Relaxed structures from a DFT study of an adlayer of NH3 on Mo(110)

They can include metastable forms and reference structures, such as a clean host or a free molecule. Learned potentials proposed many of the starting structures, and made any amorphous part.

A slab (H3Mo64N), relaxed in rev-vdW-DF2 with the first 32 atoms held:
68
Lattice="10.9074 0 0 -3.6358 10.2836 0 0 0 22.5" pbc="T T F"
Mo 0 0 6
Mo 2.727 0 6
Mo 5.454 0 6
Mo 8.181 0 6
Mo -0.909 2.571 6
Mo 1.818 2.571 6
Mo 4.545 2.571 6
Mo 7.272 2.571 6
Mo -1.818 5.142 6
Mo 0.909 5.142 6
Mo 3.636 5.142 6
Mo 6.363 5.142 6
Mo -2.727 7.713 6
Mo 0 7.713 6
Mo 2.727 7.713 6
Mo 5.454 7.713 6
Mo 0.909 1.285 8.226
Mo 3.636 1.285 8.226
Mo 6.363 1.285 8.226
Mo 9.089 1.285 8.226
Mo 0 3.856 8.226
Mo 2.727 3.856 8.226
Mo 5.454 3.856 8.226
Mo 8.181 3.856 8.226
Mo -0.909 6.427 8.226
Mo 1.818 6.427 8.226
Mo 4.545 6.427 8.226
Mo 7.272 6.427 8.226
Mo -1.818 8.998 8.226
Mo 0.909 8.998 8.226
Mo 3.636 8.998 8.226
Mo 6.363 8.998 8.226
Mo 2.711 0.011 10.47
Mo 5.452 -0.001 10.46
Mo -0.894 2.56 10.469
Mo 1.818 2.573 10.456
Mo 4.548 2.572 10.461
Mo 7.274 2.571 10.46
Mo -1.818 5.14 10.46
Mo 0.909 5.146 10.46
Mo 3.635 5.14 10.463
Mo 6.364 5.141 10.461
Mo 0 7.715 10.46
Mo 2.726 7.713 10.461
Mo 5.455 7.714 10.463
Mo 8.18 7.709 10.461
Mo 4.541 10.282 10.46
Mo 7.27 10.283 10.456
Mo 3.645 1.298 12.578
Mo 6.363 1.286 12.603
Mo 9.084 1.273 12.58
Mo 0.009 3.867 12.58
Mo 2.736 3.872 12.595
Mo 5.46 3.855 12.601
Mo 8.178 3.858 12.604
Mo -0.909 6.427 12.603
Mo 1.813 6.433 12.601
Mo 4.545 6.427 12.602
Mo 7.275 6.422 12.601
Mo -1.827 8.986 12.579
Mo 0.909 8.998 12.604
Mo 3.629 9.001 12.601
Mo 6.351 8.984 12.595
Mo 0.907 1.286 12.731
N 0.939 1.26 15.027
H 0.104 0.795 15.396
H 1.763 0.753 15.366
H 0.975 2.213 15.402

A slab (H12Mo64N4), relaxed in rev-vdW-DF2 with the first 32 atoms held:
80
Lattice="10.9074 0 0 -3.6358 10.2836 0 0 0 22.5" pbc="T T F"
Mo 0 0 6
Mo 2.727 0 6
Mo 5.454 0 6
Mo 8.181 0 6
Mo -0.909 2.571 6
Mo 1.818 2.571 6
Mo 4.545 2.571 6
Mo 7.272 2.571 6
Mo -1.818 5.142 6
Mo 0.909 5.142 6
Mo 3.636 5.142 6
Mo 6.363 5.142 6
Mo -2.727 7.713 6
Mo 0 7.713 6
Mo 2.727 7.713 6
Mo 5.454 7.713 6
Mo 0.909 1.285 8.226
Mo 3.636 1.285 8.226
Mo 6.363 1.285 8.226
Mo 9.089 1.285 8.226
Mo 0 3.856 8.226
Mo 2.727 3.856 8.226
Mo 5.454 3.856 8.226
Mo 8.181 3.856 8.226
Mo -0.909 6.427 8.226
Mo 1.818 6.427 8.226
Mo 4.545 6.427 8.226
Mo 7.272 6.427 8.226
Mo -1.818 8.998 8.226
Mo 0.909 8.998 8.226
Mo 3.636 8.998 8.226
Mo 6.363 8.998 8.226
Mo 2.71 0.012 10.464
Mo 8.164 0.012 10.464
Mo -0.892 2.559 10.464
Mo 1.824 2.576 10.454
Mo 4.562 2.559 10.464
Mo 7.275 2.579 10.454
Mo 3.633 5.134 10.454
Mo 9.083 5.136 10.454
Mo 0.892 5.154 10.464
Mo 6.345 5.154 10.464
Mo -2.71 7.7 10.464
Mo 0.003 7.72 10.454
Mo 2.744 7.701 10.464
Mo 5.46 7.718 10.454
Mo 1.812 10.278 10.454
Mo 7.268 10.276 10.454
Mo 3.636 1.286 12.576
Mo 9.089 1.286 12.57
Mo 0 3.857 12.57
Mo 2.727 3.856 12.604
Mo 5.454 3.857 12.576
Mo 8.181 3.857 12.604
Mo 1.818 6.427 12.57
Mo 7.271 6.427 12.576
Mo -1.818 8.998 12.576
Mo 0.909 8.998 12.604
Mo 3.636 8.998 12.57
Mo 6.363 8.998 12.604
Mo 0.91 1.284 12.72
Mo 6.362 1.286 12.72
Mo -0.91 6.428 12.72
Mo 4.546 6.426 12.72
N 0.869 1.312 15.016
N 6.399 1.261 15.016
N -0.873 6.402 15.016
N 4.506 6.454 15.016
H 7.196 0.696 15.33
H 0.068 1.873 15.328
H -0.076 5.837 15.33
H 3.708 7.019 15.329
H 0.772 0.356 15.374
H 5.531 0.85 15.375
H 1.734 1.73 15.375
H 6.502 2.217 15.373
H 4.403 5.498 15.374
H -1.741 5.99 15.374
H 5.373 6.866 15.375
H -0.771 7.358 15.374

A slab (H12Mo64N4), relaxed in rev-vdW-DF2 with the first 32 atoms held:
80
Lattice="10.9074 0 0 -3.6358 10.2836 0 0 0 22.5" pbc="T T F"
Mo 0 0 6
Mo 2.727 0 6
Mo 5.454 0 6
Mo 8.181 0 6
Mo -0.909 2.571 6
Mo 1.818 2.571 6
Mo 4.545 2.571 6
Mo 7.272 2.571 6
Mo -1.818 5.142 6
Mo 0.909 5.142 6
Mo 3.636 5.142 6
Mo 6.363 5.142 6
Mo -2.727 7.713 6
Mo 0 7.713 6
Mo 2.727 7.713 6
Mo 5.454 7.713 6
Mo 0.909 1.285 8.226
Mo 3.636 1.285 8.226
Mo 6.363 1.285 8.226
Mo 9.089 1.285 8.226
Mo 0 3.856 8.226
Mo 2.727 3.856 8.226
Mo 5.454 3.856 8.226
Mo 8.181 3.856 8.226
Mo -0.909 6.427 8.226
Mo 1.818 6.427 8.226
Mo 4.545 6.427 8.226
Mo 7.272 6.427 8.226
Mo -1.818 8.998 8.226
Mo 0.909 8.998 8.226
Mo 3.636 8.998 8.226
Mo 6.363 8.998 8.226
Mo 2.718 0.013 10.465
Mo 8.179 0.002 10.452
Mo -0.898 2.555 10.464
Mo 1.817 2.571 10.452
Mo 4.545 2.571 10.452
Mo 7.261 2.587 10.464
Mo -1.816 5.14 10.452
Mo 3.644 5.128 10.465
Mo 6.361 5.144 10.452
Mo 0.9 5.155 10.465
Mo -2.716 7.697 10.464
Mo 0 7.713 10.452
Mo 2.727 7.712 10.452
Mo 5.443 7.729 10.464
Mo -3.634 10.282 10.452
Mo 1.827 10.27 10.465
Mo 3.63 1.287 12.592
Mo 6.364 1.277 12.574
Mo 9.082 1.289 12.586
Mo -0.002 3.865 12.574
Mo 2.733 3.855 12.592
Mo 8.188 3.853 12.586
Mo 1.81 6.429 12.593
Mo 4.546 6.419 12.574
Mo 7.263 6.431 12.586
Mo -1.819 9.007 12.574
Mo 0.916 8.997 12.592
Mo 6.371 8.995 12.586
Mo 0.917 1.282 12.716
Mo 5.447 3.86 12.716
Mo -0.899 6.424 12.716
Mo 3.627 9.001 12.716
N 0.802 1.344 15.01
N 5.558 3.801 15.011
N -1.019 6.501 15.01
N 3.744 8.928 15.01
H -0.002 1.912 15.301
H 6.355 3.224 15.303
H -1.864 7.01 15.295
H 4.593 8.428 15.297
H 0.69 0.39 15.37
H 1.66 1.757 15.39
H 4.695 3.398 15.39
H 5.681 4.754 15.369
H -1.058 5.545 15.381
H -0.195 6.984 15.383
H 2.924 8.438 15.382
H 3.773 9.885 15.38

A slab (H12Mo64N4), relaxed in rev-vdW-DF2 with the first 32 atoms held:
80
Lattice="10.9074 0 0 -3.6358 10.2836 0 0 0 22.5" pbc="T T F"
Mo 0 0 6
Mo 2.727 0 6
Mo 5.454 0 6
Mo 8.181 0 6
Mo -0.909 2.571 6
Mo 1.818 2.571 6
Mo 4.545 2.571 6
Mo 7.272 2.571 6
Mo -1.818 5.142 6
Mo 0.909 5.142 6
Mo 3.636 5.142 6
Mo 6.363 5.142 6
Mo -2.727 7.713 6
Mo 0 7.713 6
Mo 2.727 7.713 6
Mo 5.454 7.713 6
Mo 0.909 1.285 8.226
Mo 3.636 1.285 8.226
Mo 6.363 1.285 8.226
Mo 9.089 1.285 8.226
Mo 0 3.856 8.226
Mo 2.727 3.856 8.226
Mo 5.454 3.856 8.226
Mo 8.181 3.856 8.226
Mo -0.909 6.427 8.226
Mo 1.818 6.427 8.226
Mo 4.545 6.427 8.226
Mo 7.272 6.427 8.226
Mo -1.818 8.998 8.226
Mo 0.909 8.998 8.226
Mo 3.636 8.998 8.226
Mo 6.363 8.998 8.226
Mo 2.71 0.004 10.466
Mo 5.451 0.002 10.451
Mo 8.164 0.004 10.466
Mo 10.905 0.002 10.451
Mo -0.892 2.567 10.464
Mo 1.819 2.572 10.454
Mo 4.562 2.567 10.464
Mo 7.272 2.572 10.454
Mo 0.906 5.144 10.451
Mo 3.619 5.146 10.466
Mo 6.36 5.144 10.451
Mo 9.073 5.146 10.466
Mo -2.726 7.713 10.454
Mo 0.017 7.709 10.464
Mo 2.727 7.713 10.454
Mo 5.471 7.709 10.464
Mo 3.644 1.283 12.574
Mo 9.098 1.283 12.574
Mo -0.003 3.857 12.594
Mo 2.727 3.856 12.585
Mo 5.451 3.857 12.594
Mo 8.181 3.856 12.585
Mo -0.9 6.425 12.574
Mo 4.554 6.425 12.574
Mo -1.817 8.998 12.585
Mo 0.907 8.999 12.594
Mo 3.636 8.998 12.585
Mo 6.36 8.999 12.594
Mo 0.901 1.294 12.716
Mo 6.355 1.294 12.716
Mo 1.81 6.436 12.716
Mo 7.264 6.436 12.716
N 0.985 1.242 15.013
N 6.437 1.244 15.013
N 1.896 6.383 15.012
N 7.346 6.385 15.013
H 1.761 0.641 15.313
H 7.204 0.633 15.314
H 2.672 5.783 15.312
H 8.112 5.771 15.314
H 0.104 0.865 15.378
H 5.55 0.88 15.377
H 1.134 2.189 15.378
H 6.598 2.189 15.376
H 1.015 6.006 15.378
H 6.458 6.024 15.377
H 2.045 7.33 15.378
H 7.511 7.33 15.376

A slab (H12Mo64N4), relaxed in rev-vdW-DF2 with the first 32 atoms held:
80
Lattice="10.9074 0 0 -3.6358 10.2836 0 0 0 22.5" pbc="T T F"
Mo 0 0 6
Mo 2.727 0 6
Mo 5.454 0 6
Mo 8.181 0 6
Mo -0.909 2.571 6
Mo 1.818 2.571 6
Mo 4.545 2.571 6
Mo 7.272 2.571 6
Mo -1.818 5.142 6
Mo 0.909 5.142 6
Mo 3.636 5.142 6
Mo 6.363 5.142 6
Mo -2.727 7.713 6
Mo 0 7.713 6
Mo 2.727 7.713 6
Mo 5.454 7.713 6
Mo 0.909 1.285 8.226
Mo 3.636 1.285 8.226
Mo 6.363 1.285 8.226
Mo 9.089 1.285 8.226
Mo 0 3.856 8.226
Mo 2.727 3.856 8.226
Mo 5.454 3.856 8.226
Mo 8.181 3.856 8.226
Mo -0.909 6.427 8.226
Mo 1.818 6.427 8.226
Mo 4.545 6.427 8.226
Mo 7.272 6.427 8.226
Mo -1.818 8.998 8.226
Mo 0.909 8.998 8.226
Mo 3.636 8.998 8.226
Mo 6.363 8.998 8.226
Mo 2.729 0.001 10.454
Mo 5.444 0.009 10.464
Mo 10.906 -0.001 10.452
Mo 1.83 2.561 10.464
Mo 4.544 2.567 10.45
Mo 7.27 2.573 10.452
Mo 9.985 2.585 10.463
Mo 0.907 5.14 10.455
Mo 3.642 5.143 10.457
Mo 6.362 5.139 10.471
Mo 9.084 5.147 10.456
Mo -0.003 7.708 10.455
Mo 2.74 7.704 10.462
Mo 5.456 7.708 10.451
Mo 8.171 7.728 10.464
Mo 4.556 10.272 10.462
Mo 0.908 1.296 12.588
Mo 6.366 1.285 12.589
Mo 9.092 1.291 12.563
Mo 2.727 3.845 12.584
Mo 5.457 3.843 12.584
Mo 0.016 3.871 12.586
Mo -0.908 6.443 12.609
Mo 1.796 6.417 12.579
Mo 7.276 6.432 12.578
Mo -1.812 8.999 12.585
Mo 0.909 8.978 12.594
Mo 3.632 9.003 12.571
Mo 3.633 1.28 12.718
Mo 8.172 3.872 12.724
Mo 4.54 6.404 12.713
Mo 6.373 9.01 12.706
N 3.637 1.234 15.018
N 8.393 3.773 15.01
N 4.287 6.382 15.013
N 6.439 9.162 15.012
H 3.824 5.496 15.246
H 6.936 10.036 15.225
H 9.214 3.208 15.259
H 3.688 7.154 15.328
H 3.542 0.27 15.355
H 4.509 1.639 15.375
H 2.844 1.789 15.357
H 7.555 3.343 15.416
H 8.514 4.721 15.382
H 6.968 8.378 15.411
H 5.503 9.211 15.429
H 5.191 6.418 15.496

A slab (H18Mo64N6), relaxed in rev-vdW-DF2 with the first 32 atoms held:
88
Lattice="10.9074 0 0 -3.6358 10.2836 0 0 0 22.5" pbc="T T F"
Mo 0 0 6
Mo 2.727 0 6
Mo 5.454 0 6
Mo 8.181 0 6
Mo -0.909 2.571 6
Mo 1.818 2.571 6
Mo 4.545 2.571 6
Mo 7.272 2.571 6
Mo -1.818 5.142 6
Mo 0.909 5.142 6
Mo 3.636 5.142 6
Mo 6.363 5.142 6
Mo -2.727 7.713 6
Mo 0 7.713 6
Mo 2.727 7.713 6
Mo 5.454 7.713 6
Mo 0.909 1.285 8.226
Mo 3.636 1.285 8.226
Mo 6.363 1.285 8.226
Mo 9.089 1.285 8.226
Mo 0 3.856 8.226
Mo 2.727 3.856 8.226
Mo 5.454 3.856 8.226
Mo 8.181 3.856 8.226
Mo -0.909 6.427 8.226
Mo 1.818 6.427 8.226
Mo 4.545 6.427 8.226
Mo 7.272 6.427 8.226
Mo -1.818 8.998 8.226
Mo 0.909 8.998 8.226
Mo 3.636 8.998 8.226
Mo 6.363 8.998 8.226
Mo 9.99 2.564 10.449
Mo -1.809 5.149 10.449
Mo 8.176 0.007 10.452
Mo 10.897 0.015 10.457
Mo 1.818 2.571 10.453
Mo 4.536 2.58 10.462
Mo 7.268 2.574 10.469
Mo 0.913 5.139 10.469
Mo 3.644 5.133 10.462
Mo 6.363 5.142 10.453
Mo -2.716 7.698 10.457
Mo 0.005 7.706 10.452
Mo 2.715 7.728 10.463
Mo 5.437 7.728 10.46
Mo -0.893 10.268 10.46
Mo 1.829 10.269 10.463
Mo 0.926 1.288 12.58
Mo 3.631 1.297 12.563
Mo 6.382 1.28 12.581
Mo -0.019 3.86 12.571
Mo 8.2 3.853 12.571
Mo 1.798 6.433 12.581
Mo 4.549 6.416 12.563
Mo 7.255 6.424 12.58
Mo -1.834 9.011 12.561
Mo 6.379 8.985 12.561
Mo 9.085 1.307 12.718
Mo 2.745 3.832 12.707
Mo 5.436 3.881 12.707
Mo -0.904 6.406 12.719
Mo 0.937 8.98 12.704
Mo 3.608 9.017 12.704
N 9.412 1.253 15.013
N 5.695 3.845 15.01
N 2.486 3.867 15.01
N -1.232 6.461 15.013
N 3.877 8.674 14.991
N 0.669 9.322 14.992
H 9.801 2.174 15.247
H 1.474 3.854 15.184
H 6.707 3.859 15.183
H -1.621 5.539 15.247
H 3.321 7.835 15.215
H 4.862 8.448 15.187
H -0.316 9.547 15.188
H 1.225 10.16 15.216
H 10.089 0.528 15.284
H -1.91 7.185 15.284
H 2.892 3.029 15.446
H 5.31 2.989 15.428
H 2.873 4.723 15.428
H 5.289 4.683 15.446
H 8.532 1.127 15.525
H -0.352 6.587 15.525
H 0.966 8.539 15.588
H 3.58 9.457 15.588

A slab (H18Mo64N6), relaxed in rev-vdW-DF2 with the first 32 atoms held:
88
Lattice="10.9074 0 0 -3.6358 10.2836 0 0 0 22.5" pbc="T T F"
Mo 0 0 6
Mo 2.727 0 6
Mo 5.454 0 6
Mo 8.181 0 6
Mo -0.909 2.571 6
Mo 1.818 2.571 6
Mo 4.545 2.571 6
Mo 7.272 2.571 6
Mo -1.818 5.142 6
Mo 0.909 5.142 6
Mo 3.636 5.142 6
Mo 6.363 5.142 6
Mo -2.727 7.713 6
Mo 0 7.713 6
Mo 2.727 7.713 6
Mo 5.454 7.713 6
Mo 0.909 1.285 8.226
Mo 3.636 1.285 8.226
Mo 6.363 1.285 8.226
Mo 9.089 1.285 8.226
Mo 0 3.856 8.226
Mo 2.727 3.856 8.226
Mo 5.454 3.856 8.226
Mo 8.181 3.856 8.226
Mo -0.909 6.427 8.226
Mo 1.818 6.427 8.226
Mo 4.545 6.427 8.226
Mo 7.272 6.427 8.226
Mo -1.818 8.998 8.226
Mo 0.909 8.998 8.226
Mo 3.636 8.998 8.226
Mo 6.363 8.998 8.226
Mo 1.82 2.575 10.449
Mo 3.63 5.134 10.443
Mo 0.002 0.003 10.451
Mo 2.71 0.009 10.462
Mo 8.165 0.005 10.459
Mo -0.895 2.559 10.462
Mo 4.547 2.571 10.467
Mo 7.275 2.569 10.456
Mo 0.909 5.144 10.467
Mo 6.367 5.147 10.453
Mo 9.078 5.144 10.462
Mo -2.716 7.7 10.459
Mo -0.003 7.715 10.456
Mo 2.73 7.718 10.453
Mo 5.457 7.717 10.469
Mo 1.824 10.273 10.462
Mo 3.624 1.274 12.567
Mo 9.096 1.288 12.579
Mo -0.007 3.841 12.568
Mo 8.184 3.845 12.59
Mo 5.447 3.883 12.56
Mo 1.845 6.429 12.561
Mo 4.535 6.414 12.562
Mo -1.817 9.005 12.579
Mo 0.896 8.998 12.59
Mo 6.365 9.002 12.572
Mo 0.898 1.271 12.704
Mo 6.386 1.29 12.699
Mo 2.73 3.863 12.718
Mo 7.286 6.403 12.704
Mo -0.913 6.451 12.699
Mo 3.608 9.002 12.704
N 0.807 1.138 15.012
N 6.343 1.529 15.006
N 2.782 3.923 15.039
N 7.081 6.362 15.017
N -0.674 6.489 15.006
N 3.632 8.797 15.017
H 0.203 0.33 15.211
H 6.193 2.532 15.172
H 6.093 6.131 15.184
H 0.323 6.678 15.173
H 3.741 7.789 15.184
H 3.38 4.725 15.274
H 1.735 0.962 15.417
H 5.573 1.003 15.437
H 7.243 1.278 15.434
H 0.382 1.976 15.426
H 3.194 3.071 15.436
H 1.848 4.076 15.435
H -0.917 5.588 15.438
H 7.649 5.623 15.448
H -1.208 7.256 15.432
H 7.286 7.275 15.444
H 2.744 9.088 15.446
H 4.423 9.294 15.446

A slab (H18Mo64N6), relaxed in rev-vdW-DF2 with the first 32 atoms held:
88
Lattice="10.9074 0 0 -3.6358 10.2836 0 0 0 22.5" pbc="T T F"
Mo 0 0 6
Mo 2.727 0 6
Mo 5.454 0 6
Mo 8.181 0 6
Mo -0.909 2.571 6
Mo 1.818 2.571 6
Mo 4.545 2.571 6
Mo 7.272 2.571 6
Mo -1.818 5.142 6
Mo 0.909 5.142 6
Mo 3.636 5.142 6
Mo 6.363 5.142 6
Mo -2.727 7.713 6
Mo 0 7.713 6
Mo 2.727 7.713 6
Mo 5.454 7.713 6
Mo 0.909 1.285 8.226
Mo 3.636 1.285 8.226
Mo 6.363 1.285 8.226
Mo 9.089 1.285 8.226
Mo 0 3.856 8.226
Mo 2.727 3.856 8.226
Mo 5.454 3.856 8.226
Mo 8.181 3.856 8.226
Mo -0.909 6.427 8.226
Mo 1.818 6.427 8.226
Mo 4.545 6.427 8.226
Mo 7.272 6.427 8.226
Mo -1.818 8.998 8.226
Mo 0.909 8.998 8.226
Mo 3.636 8.998 8.226
Mo 6.363 8.998 8.226
Mo 0.008 0.002 10.449
Mo -1.81 5.143 10.449
Mo 8.178 0.003 10.451
Mo -0.898 2.551 10.458
Mo 1.82 2.567 10.45
Mo 4.532 2.585 10.46
Mo 7.256 2.587 10.46
Mo 0.914 5.14 10.469
Mo 3.644 5.133 10.466
Mo 6.36 5.144 10.451
Mo -2.716 7.693 10.458
Mo 0.002 7.709 10.45
Mo 2.714 7.727 10.46
Mo 5.438 7.729 10.46
Mo -0.904 10.282 10.469
Mo 1.827 10.274 10.466
Mo 3.616 1.312 12.572
Mo 6.373 1.285 12.572
Mo 9.075 1.282 12.58
Mo 8.196 3.845 12.575
Mo -0.02 3.86 12.557
Mo 4.555 6.427 12.572
Mo 7.257 6.423 12.58
Mo 1.798 6.454 12.572
Mo -1.838 9.002 12.557
Mo 6.378 8.987 12.575
Mo 0.922 1.257 12.719
Mo 2.758 3.843 12.706
Mo 5.436 3.885 12.707
Mo -0.896 6.399 12.719
Mo 0.941 8.984 12.706
Mo 3.618 9.027 12.707
N 0.556 1.292 15.01
N 5.816 3.71 14.987
N 2.55 4.117 15.005
N -1.262 6.434 15.01
N 3.997 8.852 14.987
N 0.732 9.259 15.005
H 6.783 3.382 15.12
H 4.965 8.525 15.12
H 0.219 0.35 15.245
H 1.557 4.258 15.228
H -1.599 5.492 15.245
H -0.261 9.4 15.228
H -0.176 1.975 15.251
H 3.053 4.98 15.255
H -1.994 7.117 15.25
H 1.235 10.122 15.255
H 5.195 3.019 15.426
H 5.718 4.629 15.438
H 3.377 8.16 15.425
H 3.898 9.77 15.439
H 1.405 1.484 15.553
H 2.914 3.328 15.554
H -0.414 6.626 15.553
H 1.096 8.469 15.554

A slab (H18Mo64N6), relaxed in rev-vdW-DF2 with the first 32 atoms held:
88
Lattice="10.9074 0 0 -3.6358 10.2836 0 0 0 22.5" pbc="T T F"
Mo 0 0 6
Mo 2.727 0 6
Mo 5.454 0 6
Mo 8.181 0 6
Mo -0.909 2.571 6
Mo 1.818 2.571 6
Mo 4.545 2.571 6
Mo 7.272 2.571 6
Mo -1.818 5.142 6
Mo 0.909 5.142 6
Mo 3.636 5.142 6
Mo 6.363 5.142 6
Mo -2.727 7.713 6
Mo 0 7.713 6
Mo 2.727 7.713 6
Mo 5.454 7.713 6
Mo 0.909 1.285 8.226
Mo 3.636 1.285 8.226
Mo 6.363 1.285 8.226
Mo 9.089 1.285 8.226
Mo 0 3.856 8.226
Mo 2.727 3.856 8.226
Mo 5.454 3.856 8.226
Mo 8.181 3.856 8.226
Mo -0.909 6.427 8.226
Mo 1.818 6.427 8.226
Mo 4.545 6.427 8.226
Mo 7.272 6.427 8.226
Mo -1.818 8.998 8.226
Mo 0.909 8.998 8.226
Mo 3.636 8.998 8.226
Mo 6.363 8.998 8.226
Mo 0.902 5.142 10.45
Mo 6.355 5.142 10.45
Mo 2.724 7.718 10.448
Mo 8.177 7.718 10.448
Mo 0.001 0.001 10.467
Mo 5.455 0.001 10.467
Mo -0.902 2.57 10.454
Mo 1.834 2.558 10.458
Mo 4.552 2.57 10.453
Mo 7.288 2.558 10.458
Mo 3.618 5.154 10.457
Mo 9.072 5.154 10.457
Mo 0.001 7.712 10.467
Mo 5.454 7.712 10.467
Mo -0.906 10.28 10.454
Mo 4.547 10.279 10.454
Mo 0.909 1.301 12.574
Mo 6.362 1.301 12.574
Mo -0.002 3.855 12.603
Mo 2.72 3.865 12.556
Mo 5.452 3.855 12.603
Mo 8.174 3.865 12.556
Mo -0.921 6.404 12.561
Mo 4.533 6.404 12.561
Mo 0.924 9.003 12.569
Mo 6.377 9.003 12.569
Mo 3.674 1.287 12.713
Mo 9.128 1.287 12.713
Mo 1.788 6.421 12.711
Mo 7.242 6.421 12.711
Mo -1.825 9.005 12.701
Mo 3.629 9.005 12.701
N 3.563 1.655 15.013
N 9.015 1.656 15.013
N 1.757 6.163 15.021
N 7.211 6.163 15.021
N -1.671 8.921 15.015
N 3.782 8.921 15.015
H 3.983 2.587 15.135
H 9.439 2.586 15.134
H 0.994 5.495 15.194
H 6.447 5.496 15.194
H 2.636 5.742 15.349
H 8.09 5.742 15.349
H -1.67 7.949 15.339
H 3.787 7.949 15.338
H -0.785 9.349 15.303
H 4.667 9.352 15.303
H 2.598 1.689 15.364
H 8.049 1.696 15.362
H -2.459 9.43 15.436
H 2.993 9.426 15.436
H 1.559 7.028 15.535
H 7.014 7.029 15.536
H 4.121 0.982 15.553
H 9.568 0.982 15.556

A slab (H24Mo64N8), relaxed in rev-vdW-DF2 with the first 32 atoms held:
96
Lattice="10.9074 0 0 -3.6358 10.2836 0 0 0 22.5" pbc="T T F"
Mo 0 0 6
Mo 2.727 0 6
Mo 5.454 0 6
Mo 8.181 0 6
Mo -0.909 2.571 6
Mo 1.818 2.571 6
Mo 4.545 2.571 6
Mo 7.272 2.571 6
Mo -1.818 5.142 6
Mo 0.909 5.142 6
Mo 3.636 5.142 6
Mo 6.363 5.142 6
Mo -2.727 7.713 6
Mo 0 7.713 6
Mo 2.727 7.713 6
Mo 5.454 7.713 6
Mo 0.909 1.285 8.226
Mo 3.636 1.285 8.226
Mo 6.363 1.285 8.226
Mo 9.089 1.285 8.226
Mo 0 3.856 8.226
Mo 2.727 3.856 8.226
Mo 5.454 3.856 8.226
Mo 8.181 3.856 8.226
Mo -0.909 6.427 8.226
Mo 1.818 6.427 8.226
Mo 4.545 6.427 8.226
Mo 7.272 6.427 8.226
Mo -1.818 8.998 8.226
Mo 0.909 8.998 8.226
Mo 3.636 8.998 8.226
Mo 6.363 8.998 8.226
Mo 8.18 0 10.45
Mo 1.818 2.571 10.45
Mo 6.362 5.142 10.45
Mo 0 7.713 10.45
Mo 2.727 0 10.464
Mo 10.9 0.014 10.457
Mo -0.901 2.557 10.457
Mo 4.537 2.586 10.457
Mo 7.272 2.571 10.464
Mo 0.909 5.142 10.465
Mo 3.644 5.128 10.457
Mo 9.082 5.156 10.458
Mo -2.719 7.699 10.458
Mo 2.719 7.727 10.458
Mo 5.454 7.713 10.465
Mo 1.826 10.269 10.457
Mo 3.646 1.292 12.556
Mo 6.351 1.277 12.557
Mo -0.011 3.848 12.557
Mo 8.191 3.862 12.556
Mo 1.828 6.434 12.556
Mo 4.534 6.418 12.556
Mo -1.829 8.989 12.556
Mo 6.373 9.005 12.556
Mo 0.892 1.302 12.693
Mo 9.105 1.267 12.694
Mo 2.742 3.838 12.694
Mo 5.437 3.872 12.694
Mo -0.925 6.443 12.694
Mo 7.286 6.409 12.694
Mo 0.923 8.98 12.694
Mo 3.619 9.014 12.694
N 1.085 1.104 15.015
N 8.908 1.447 15.016
N 5.627 3.677 15.017
N 2.545 4.017 15.016
N -0.737 6.25 15.016
N 7.092 6.586 15.017
N 3.812 8.819 15.016
N 0.73 9.158 15.017
H 0.728 0.164 15.245
H 2.087 1.121 15.24
H 7.905 1.425 15.236
H 5.271 2.737 15.247
H 6.628 3.695 15.245
H 1.542 3.994 15.237
H -1.093 5.31 15.247
H 0.265 6.269 15.243
H 6.089 6.563 15.237
H 3.456 7.879 15.248
H 4.814 8.838 15.243
H -0.273 9.135 15.24
H 9.261 2.387 15.253
H 2.897 4.957 15.254
H 7.444 7.526 15.255
H 1.082 10.098 15.254
H 9.387 0.738 15.587
H 0.605 1.811 15.59
H 3.025 3.306 15.585
H 5.146 4.384 15.59
H 7.572 5.876 15.586
H -1.218 6.957 15.589
H 1.211 8.448 15.585
H 3.332 9.527 15.59
